Relaxed structures: amorphous Ni66Pd18N10P6

A learned potential made each cell by melting and quenching, and DFT then relaxed it at 0 K.

A cell of the glass, with its volume free (10 N, 66 Ni, 6 P and 18 Pd atoms), relaxed in r2SCAN:
100
Lattice="10.4501 0 0 0 10.4501 0 0 0 10.4501" pbc="T T T"
Pd 2.345 2.84 0.119
Ni 7.026 9.07 0.085
Ni 4.748 9.646 0.104
Ni 9.165 10.408 0.106
Pd 8.463 2.738 0.158
Ni 6.634 0.944 0.321
Pd 5.573 3.256 0.337
Ni 3.76 5.129 0.283
Pd 9.258 7.848 0.395
Ni 0.035 4.2 0.708
Ni 8.055 5.516 0.769
Ni 0.986 6.578 0.772
Pd 5.174 7.294 0.952
P 1.967 4.77 1.466
Pd 0.594 9.545 1.524
Ni 4.675 1.156 1.743
Ni 3.104 8.984 1.776
Pd 10.351 1.762 1.888
Ni 2.262 0.969 1.966
Ni 7.502 7.713 2.234
Ni 8.507 0.009 2.326
Ni 6.838 2.239 2.305
Ni 3.653 3.533 2.297
Ni 6.137 4.979 2.272
Ni 5.484 9.457 2.373
Pd 8.647 3.833 2.645
N 7.777 5.871 2.574
Ni 3.381 6.012 2.556
Ni 9.649 6.309 2.648
N 3.518 1.797 3.017
N 7.181 9.478 2.951
Ni 1.514 7.577 3.107
Pd 0.744 3.989 3.257
Pd 5.386 7.224 3.685
P 3.524 8.562 3.802
Ni 9.89 8.929 3.791
Ni 1.75 9.955 3.775
Ni 6.672 0.556 3.949
Ni 4.99 2.48 3.991
N 10.444 7.171 4.033
Ni 9.164 1.449 4.137
Ni 4.068 0.241 4.184
Ni 2.129 2.042 4.207
Ni 2.832 4.373 4.44
Ni 5.042 4.829 4.404
Ni 7.414 5.764 4.374
Ni 7.474 8.618 4.465
Ni 7.16 3.219 4.644
Ni 3.139 6.727 4.917
Ni 0.928 5.91 4.967
P 0.215 0.137 5.15
Ni 9.446 4.342 5.146
N 8.738 2.678 5.446
Ni 9.214 7.062 5.382
Ni 2.194 0.48 6.026
P 5.559 1.724 5.953
Pd 1.075 8.439 5.968
Ni 3.746 8.894 5.982
Ni 8.891 9.682 6.014
Ni 5.989 9.967 6.032
Ni 3.549 2.643 6.1
Ni 5.291 6.551 6.143
Ni 7.669 1.242 6.171
Ni 1.383 3.878 6.236
Ni 10.325 2.025 6.285
Ni 3.431 4.996 6.584
N 5.406 8.301 6.563
Pd 5.817 4.068 6.72
Ni 7.191 7.912 6.65
Ni 7.875 5.713 6.907
Ni 8.344 3.333 7.132
Ni 10.407 5.629 7.15
Ni 4.194 0.711 7.404
Ni 2.594 7.048 7.376
Ni 0.291 10.39 7.542
Pd 9.443 8.013 7.894
Ni 2.016 2.074 7.964
Ni 2.523 9.463 8.014
Ni 7.398 9.814 8.032
N 9.001 4.768 8.081
N 0.223 1.664 8.181
Ni 5.002 8.744 8.27
Pd 6.345 2.005 8.35
Ni 8.838 1.259 8.493
Ni 4.025 3.37 8.463
Pd 4.729 5.958 8.545
Ni 10.299 3.43 8.624
Pd 1.967 4.916 8.801
P 0.947 7.025 8.835
N 3.899 10.2 9.019
Ni 7.385 4.443 9.051
Pd 7.156 7.075 9.129
Ni 9.7 5.738 9.48
Ni 0.644 9.049 9.532
N 7.684 0.071 9.612
Ni 4.295 1.394 9.758
Ni 0.535 1.224 9.905
Pd 2.927 7.669 9.939
Ni 2.478 10.391 10.28
P 6.006 5.448 10.423

A cell of the glass, with its volume free (10 N, 66 Ni, 6 P and 18 Pd atoms), relaxed in r2SCAN:
100
Lattice="10.4362 0 0 0 10.4362 0 0 0 10.4362" pbc="T T T"
Pd 8.867 5.865 0.032
Ni 5.679 9.748 0.118
Pd 5.203 1.858 0.421
Ni 1.21 0.291 0.482
Pd 3.443 3.872 0.529
Ni 7.568 0.936 0.62
Ni 6.422 6.631 0.735
Ni 9.397 9.805 0.864
Ni 8.97 3.348 1.018
Pd 1.041 5.614 0.968
Ni 3.607 0.211 1.289
Ni 3.551 6.18 1.251
Ni 2.493 8.304 1.464
Ni 2.18 2.237 1.829
P 7.582 4.951 1.804
Ni 7.353 8.791 1.792
Ni 9.468 7.512 1.903
P 0.592 3.68 2.028
N 2.1 10.006 2.005
Ni 10.225 1.496 2.129
N 8.417 1.87 2.11
Ni 6.832 2.773 2.218
Ni 5.766 0.195 2.354
Pd 5.29 4.771 2.361
Pd 5.029 8.033 2.469
Ni 0.476 9.466 2.596
Ni 4.387 2.356 2.879
Ni 8.181 0.282 2.98
Ni 2.559 4.564 2.968
N 8.12 7.768 3.062
Pd 9.494 5.019 3.246
P 3.267 6.716 3.314
Ni 7.054 6.35 3.42
Pd 1.068 7.051 3.391
Ni 2.001 0.626 3.52
Ni 8.619 2.515 3.928
Ni 3.118 8.898 3.942
Ni 0.935 2.863 3.978
Ni 9.435 8.475 4.175
Ni 7.013 8.821 4.233
P 5.055 9.809 4.224
Ni 6.3 1.401 4.343
Ni 10.147 0.565 4.503
Ni 4.396 5.545 4.624
N 4.86 2.51 4.673
Ni 6.215 3.88 4.65
Ni 3.295 3.347 4.935
Ni 3.827 0.952 5.04
Ni 1.2 9.256 5.191
Ni 4.981 7.916 5.44
N 8.381 8.993 5.548
Ni 8.002 0.304 5.55
Ni 2.638 7.09 5.572
P 10.021 2.587 5.691
Ni 1.481 1.308 5.84
Pd 0.055 6.733 5.819
Ni 9.094 4.641 5.884
N 7.309 4.417 6.036
Ni 6.377 5.971 5.965
Pd 1.305 4.293 6.126
Ni 7.795 2.628 6.258
Ni 5.761 10.284 6.269
Ni 5.322 2.369 6.498
Ni 9.804 9.267 6.573
Ni 7.283 8.219 6.681
Pd 3.219 9.565 6.661
Ni 3.999 4.764 6.891
N 5.721 7.297 7.075
Ni 9.534 1.169 7.201
Ni 3.04 2.325 7.216
P 2.099 6.042 7.421
Ni 6.49 4.312 7.659
Ni 3.974 7.181 7.693
Ni 1.304 8.113 7.689
Ni 1.387 0.342 8.037
Ni 0.762 2.702 7.976
Pd 9.173 7.17 8.084
Ni 7.674 10.173 8.089
Ni 5.609 8.827 8.294
Pd 4.662 0.667 8.423
Pd 8.954 3.845 8.571
Ni 6.601 6.577 8.608
Pd 6.985 1.993 8.651
Ni 4.65 3.191 8.736
Ni 2.49 4.239 8.689
Ni 0.441 5.459 8.732
Ni 9.937 9.618 8.842
N 0.986 1.537 9.428
Ni 4.579 5.44 9.359
Pd 2.859 9.305 9.429
Ni 2.464 6.624 9.527
Ni 9.576 1.459 9.689
Ni 2.784 1.752 9.693
N 8.489 10.317 9.759
N 6.207 8.048 9.916
Ni 7.984 8.41 9.951
Pd 6.6 4.165 10.247
Ni 4.475 7.674 10.227
Ni 0.771 3.253 10.314
Pd 0.478 7.952 10.297

A cell of the glass, with its volume free (10 N, 66 Ni, 6 P and 18 Pd atoms), relaxed in r2SCAN:
100
Lattice="10.45 0 0 0 10.45 0 0 0 10.45" pbc="T T T"
Pd 1.228 3.942 0.017
Pd 1.965 8.515 0.046
Ni 8.775 0.78 0.106
Ni 5.277 5.491 0.073
Ni 1.481 1.295 0.312
Ni 7.252 4.045 0.289
Ni 7.097 7.014 0.558
Ni 9.277 2.892 0.802
Ni 0.016 9.841 0.998
Pd 7.867 9.231 1.289
Ni 3.624 1.887 1.375
Ni 9.912 7.59 1.352
Pd 5.249 10.078 1.506
Ni 7.158 1.756 1.585
Ni 5.395 3.648 1.837
Pd 1.849 6.259 1.77
Pd 9.927 4.999 1.859
Ni 3.724 8.046 1.878
Ni 2.68 10.224 1.945
Ni 2.908 4.06 2.044
P 6.409 5.536 1.982
N 1.975 1.411 2.106
Ni 0.712 2.663 2.274
Ni 9.201 0.943 2.48
Ni 1.322 8.545 2.568
Ni 7.801 3.926 2.733
Ni 4.302 5.853 2.728
N 4.086 2.948 2.926
Pd 8.093 6.857 2.904
Ni 5.276 1.565 3.307
Ni 5.645 7.886 3.35
Ni 9.444 9.014 3.292
Ni 6.905 10.195 3.336
Ni 0.112 6.771 3.606
P 7.559 1.817 3.694
Ni 2.708 2.042 3.788
Pd 0.831 0.283 3.871
Pd 1.272 4.565 4.023
Ni 2.843 7.464 4.07
Pd 4.148 9.815 4.112
Ni 6.281 5.555 4.192
Pd 9.713 2.644 4.392
Ni 4.608 3.673 4.501
P 0.871 8.486 4.7
Ni 8.738 0.292 4.876
Ni 7.095 3.418 5.02
Pd 9.042 5.21 4.957
N 6.195 7.211 4.954
Ni 3.393 5.563 5.317
Ni 6.985 8.821 5.288
Ni 6.386 1.017 5.455
Ni 9.292 7.708 5.527
Ni 4.073 1.511 5.812
Ni 2.552 3.413 5.815
Ni 1.08 6.492 5.811
Ni 4.693 7.511 5.9
N 8.609 9.344 6.008
Ni 2.483 8.988 6.085
Pd 1.512 1.201 6.296
Ni 7.203 6.554 6.335
Ni 5.511 4.89 6.399
Ni 10.39 9.712 6.351
P 5.72 2.809 6.595
Ni 0.171 3.791 6.582
Ni 5.046 9.714 6.586
Ni 9.4 1.587 6.791
Ni 7.938 4.093 7.117
P 2.855 6.715 7.145
Ni 7.524 10.25 7.207
N 1.87 3.694 7.444
Ni 9.444 6.097 7.36
P 3.311 0.228 7.463
N 9.367 3.09 7.786
Ni 3.527 4.47 7.792
Ni 5.361 1.194 7.929
Pd 0.814 7.928 8.025
Ni 1.282 5.33 8.054
Ni 4.909 6.381 8.149
Ni 6.469 8.197 8.141
Ni 3.528 8.489 8.221
Ni 2.379 2.332 8.52
Ni 5.757 3.832 8.569
Ni 9.491 10.09 8.575
Ni 1.407 10.362 8.607
Pd 7.679 2.084 8.762
Ni 7.322 5.825 8.811
N 7.825 9.284 8.772
Ni 10.35 2.076 9.053
N 9.133 6.162 9.128
Ni 9.364 4.34 9.204
Ni 8.855 7.928 9.502
N 5.97 6.957 9.554
Ni 6.574 10.207 9.669
Pd 3.714 0.15 9.781
Pd 2.939 6.148 9.828
N 0.075 0.403 9.906
Ni 0.246 6.333 10.035
Ni 3.738 3.716 10.136
Ni 4.847 8.214 10.205
Pd 5.538 2.022 10.297

A cell of the glass, with its volume free (10 N, 66 Ni, 6 P and 18 Pd atoms), relaxed in r2SCAN:
100
Lattice="10.4348 0 0 0 10.4348 0 0 0 10.4348" pbc="T T T"
Ni 5.939 0.7 0.121
P 2.307 9.543 0.153
Ni 4.426 9.31 0.345
Pd 9.101 4.481 0.474
Ni 7.249 6.45 0.53
Ni 2.299 3.173 0.611
Ni 2.75 7.444 0.614
Ni 1.373 0.94 0.806
Ni 5.154 5.11 0.785
Ni 9.157 7.979 0.888
N 3.945 3.664 1.202
Ni 4.2 1.759 1.36
P 7.055 4.28 1.381
Ni 9.844 2.182 1.574
Ni 2.945 5.291 1.704
Ni 0.838 9.062 1.764
Pd 5.043 7.367 1.854
Ni 0.699 6.59 1.967
P 7.115 8.256 1.982
Pd 8.325 10.307 2.018
Pd 6.708 2.13 2.106
Ni 0.754 4.125 2.301
Ni 3.113 10.209 2.282
Ni 5.625 9.97 2.366
N 10.028 7.897 2.481
Ni 2.179 2.166 2.82
Ni 0.309 0.62 3.037
Ni 4.55 3.718 2.992
Pd 8.633 3.833 3.12
Ni 8.51 6.982 3.145
Pd 2.864 7.8 3.244
Pd 6.402 5.487 3.28
P 1.897 5.68 3.545
N 2.024 0.454 3.563
Ni 4.725 1.364 3.75
Ni 8.554 1.395 3.95
Ni 9.692 9.027 3.953
Ni 10.259 5.459 4.14
Ni 7.253 9.156 4.13
N 3.489 2.737 4.165
Ni 0.182 2.721 4.305
Ni 3.864 5.717 4.432
Ni 5.318 7.582 4.446
Ni 6.657 2.964 4.539
P 5.13 9.788 4.495
Ni 1.5 9.523 4.63
Ni 2.171 3.903 4.758
N 8.833 6.4 4.903
N 8.508 10.309 4.975
Ni 2.471 1.43 5.102
N 0.455 8.2 5.344
Ni 1.679 6.855 5.445
Ni 8.199 4.848 5.527
Ni 10.197 0.552 5.603
Ni 4.449 3.331 5.589
Ni 5.807 5.205 5.688
Ni 7.354 7.135 5.665
Pd 3.531 8.772 5.859
Ni 8.98 2.711 5.951
Ni 7.404 0.942 6.084
Pd 4.805 0.855 6.298
Pd 0.338 4.62 6.436
Ni 9.727 7.064 6.385
Ni 6.126 9.127 6.36
Ni 8.502 9.243 6.474
Ni 3.05 5.121 6.73
Ni 6.856 3.313 6.763
Ni 0.896 2.264 6.902
Ni 0.673 8.977 7.019
Ni 2.517 0.263 7.214
Pd 4.935 6.94 7.207
N 0.691 0.466 7.267
Ni 7.168 5.642 7.682
Pd 3.237 2.663 7.828
Ni 9.432 1.042 7.883
Ni 5.128 4.398 7.872
Ni 1.362 6.496 7.916
Pd 8.89 3.839 8.195
Ni 7.114 7.903 8.154
P 1.647 4.224 8.288
N 10.287 7.453 8.283
Ni 7.399 10.371 8.34
Pd 5.866 1.923 8.423
Ni 5.175 9.644 8.497
Pd 2.988 8.441 8.571
Ni 9.215 8.838 8.767
Ni 0.983 10.422 9.045
Ni 9.05 6.384 9.105
Pd 3.499 5.67 9.265
Pd 0.379 2.59 9.548
Ni 3.493 0.781 9.578
Ni 6.802 4.239 9.614
Ni 5.318 7.324 9.706
Ni 0.711 7.96 9.879
Ni 4.515 3.215 9.95
N 7.676 0.384 10.066
Ni 8.076 2.169 10.101
Pd 1.035 5.306 10.244
Ni 9.491 0.231 10.336
Ni 7.079 9.004 10.341

A cell of the glass, with its volume free (10 N, 66 Ni, 6 P and 18 Pd atoms), relaxed in r2SCAN:
100
Lattice="10.4537 0 0 0 10.4537 0 0 0 10.4537" pbc="T T T"
Ni 8.499 10.174 0.18
Ni 1.689 2.777 0.357
N 5.66 4.517 0.568
Ni 3.541 7.219 0.588
Pd 0.673 0.293 0.664
Pd 9.487 6.389 0.678
Ni 1.448 8.387 0.848
Ni 7.344 7.926 0.913
Pd 3.483 9.845 0.873
Ni 4.092 3.642 1.013
P 9.545 8.611 1.109
Ni 5.251 1.439 1.333
Ni 8.652 4.044 1.27
Ni 7.74 1.774 1.413
P 0.314 4.189 1.492
Ni 5.359 6.04 1.521
Pd 1.682 6.005 1.637
Ni 2.816 1.548 1.893
Ni 6.34 3.715 2.034
Ni 5.24 8.414 2.103
Ni 6.879 10.189 2.092
Pd 0.083 2.135 2.515
N 6.589 7.193 2.466
Ni 2.135 3.733 2.637
Ni 9.576 10.049 2.737
Ni 7.6 5.704 2.809
Ni 0.112 7.795 2.78
Ni 2.971 8.091 2.866
Ni 1.588 10.179 2.957
Ni 3.703 5.491 3.236
Pd 4.336 0.088 3.301
Ni 4.187 2.838 3.273
Ni 7.883 8.229 3.274
Ni 9.958 5.302 3.382
Ni 6.269 1.73 3.471
P 8.153 0.823 3.677
Pd 8.416 3.202 3.963
Ni 5.751 6.916 4.12
Ni 1.62 6.482 4.202
Ni 2.309 1.705 4.403
Pd 5.945 4.152 4.446
Ni 6.325 9.652 4.451
N 2.419 8.039 4.574
N 1.369 0.148 4.732
Ni 10.178 1.111 4.808
Ni 9.367 7.311 4.808
Pd 1.156 3.998 4.897
N 4.476 5.747 4.859
Ni 0.704 8.823 4.933
Ni 8.727 9.671 5.116
N 9.677 5.564 5.241
Ni 2.961 9.677 5.188
Ni 7.868 5.525 5.399
Ni 3.564 4.29 5.483
Ni 7.261 1.247 5.642
Pd 4.707 1.848 5.567
Ni 3.679 7.263 5.612
Pd 7.264 7.876 6.155
Ni 0.508 6.422 6.329
P 0.435 2.466 6.367
Ni 5.477 5.783 6.408
P 5.886 10.126 6.474
Ni 9.631 4.27 6.62
Ni 1.087 0.266 6.653
Ni 2.549 2.357 6.869
Pd 7.071 3.544 6.881
Ni 9.745 8.654 7.036
Ni 8.983 1.902 7.125
Ni 1.918 8.357 7.343
Pd 3.794 10.427 7.404
Ni 5.144 8.271 7.482
Ni 7.763 10.184 7.516
Ni 1.713 4.678 7.571
N 1.864 6.52 7.588
Ni 5.891 1.42 7.854
Pd 4.578 3.733 7.907
Ni 7.146 5.869 8.036
Ni 3.642 6.366 8.039
N 5.469 6.555 8.122
N 0.563 9.518 8.052
Pd 9.569 6.209 8.399
Ni 0.613 2.5 8.486
Ni 9.871 0.354 8.688
P 2.607 3.212 8.928
Pd 7.84 8.174 8.938
Ni 8.544 3.926 8.978
Ni 1.881 10.371 9.017
Ni 7.768 1.458 9.185
Ni 3.498 8.622 9.212
Ni 1.523 6.8 9.36
Ni 10.339 8.519 9.49
Pd 3.915 1.526 9.672
Ni 0.38 4.564 9.813
Ni 5.523 7.34 9.756
Ni 6.16 3.089 9.969
Ni 2.906 5.013 10.004
Pd 5.964 10.005 9.978
Ni 9.755 2.233 10.411
N 8.014 2.836 10.364
Ni 7.118 5.491 10.421

A cell of the glass, with its volume free (10 N, 66 Ni, 6 P and 18 Pd atoms), relaxed in r2SCAN:
100
Lattice="10.4391 0 0 0 10.4391 0 0 0 10.4391" pbc="T T T"
Ni 3.21 4.174 0.218
Pd 8.509 10.278 0.379
Ni 4.967 2.468 0.619
Ni 1.888 6.373 0.586
P 5.235 4.813 0.776
Ni 3.791 8.243 0.818
Ni 8.25 5.913 0.884
Ni 2.553 1.922 0.964
Ni 9.232 2.337 0.952
Ni 6.104 8.991 1.189
Ni 1.055 3.968 1.483
Ni 0.015 9.161 1.552
Ni 6.927 1.064 1.721
Pd 7.037 3.734 1.705
Ni 2.242 9.953 1.662
Ni 4.534 0.2 1.939
Ni 10.345 6.735 1.899
N 3.93 1.986 2.139
Pd 3.761 5.854 2.195
Ni 8.253 8.104 2.182
Ni 0.487 1.253 2.363
N 10.223 2.928 2.398
Ni 6.3 6.178 2.352
Ni 9.448 4.596 2.529
N 6.452 7.958 2.599
Ni 2.092 7.824 2.731
Ni 3.094 3.524 2.882
Ni 4.63 8.053 3.173
Ni 5.341 2.294 3.251
Ni 8.941 10.303 3.265
Ni 2.787 1.207 3.443
Ni 8.684 2.434 3.386
Ni 1.458 5.568 3.397
P 10.141 8.23 3.525
Ni 6.534 9.415 3.689
P 7.073 1.061 3.845
P 3.202 9.538 3.805
Ni 0.993 9.879 3.756
Ni 0.888 3.249 3.942
Ni 7.548 4.978 4.001
Ni 9.701 6.247 4.234
Pd 5.069 4.541 4.333
Ni 3.384 6.397 4.717
Ni 8.302 8.243 4.71
N 7.887 6.485 4.917
P 2.589 4.409 4.95
Pd 5.023 0.487 5.102
Ni 6.869 2.744 5.122
Ni 6.114 6.903 5.086
Ni 1.392 7.819 5.059
Pd 10.283 1.277 5.208
Ni 3.564 2.507 5.457
Pd 9.3 3.845 5.45
Ni 2.19 0.197 5.614
Pd 4.072 8.55 5.812
Ni 10.101 9.321 5.847
Pd 7.761 0.219 5.855
Ni 0.924 5.572 6.057
Ni 8.789 6.127 6.43
Ni 1.541 3.232 6.635
Pd 6.686 4.747 6.585
N 2.574 1.627 6.755
N 1.205 7.274 6.791
Pd 4.014 4.557 6.997
Ni 2.878 6.758 7.138
P 9.989 2.425 7.18
Pd 7.943 8.323 7.166
Pd 5.668 2.019 7.373
Ni 1.608 8.945 7.374
Ni 3.585 0.302 7.504
Ni 5.755 9.647 7.493
Ni 7.947 2.921 7.656
Pd 5.582 6.979 7.673
Ni 1.123 1.023 7.778
Ni 9.928 4.482 7.888
Ni 10.407 7.003 8.058
Ni 7.572 0.402 8.353
Ni 1.84 4.993 8.471
Pd 9.834 9.613 8.46
Ni 3.723 8.476 8.649
Ni 7.999 5.988 8.691
Pd 3.279 2.512 8.785
N 4.592 10.061 8.827
Ni 9.373 1.653 9.063
Pd 5.84 4.22 9.1
Ni 3.843 6.111 9.353
Ni 7.103 8.675 9.46
Ni 0.816 3.048 9.604
Ni 8.543 3.949 9.836
Ni 7.156 2.119 9.936
N 2.837 7.5 9.946
Ni 1.415 8.602 9.918
Ni 3.305 0.097 10.031
Ni 5.762 0.257 10.021
Ni 10.283 5.488 10.06
N 7.741 7.109 10.055
N 1.459 4.673 10.237
Ni 9.437 7.761 10.228
Pd 0.749 0.581 10.346
Ni 5.96 6.698 10.341
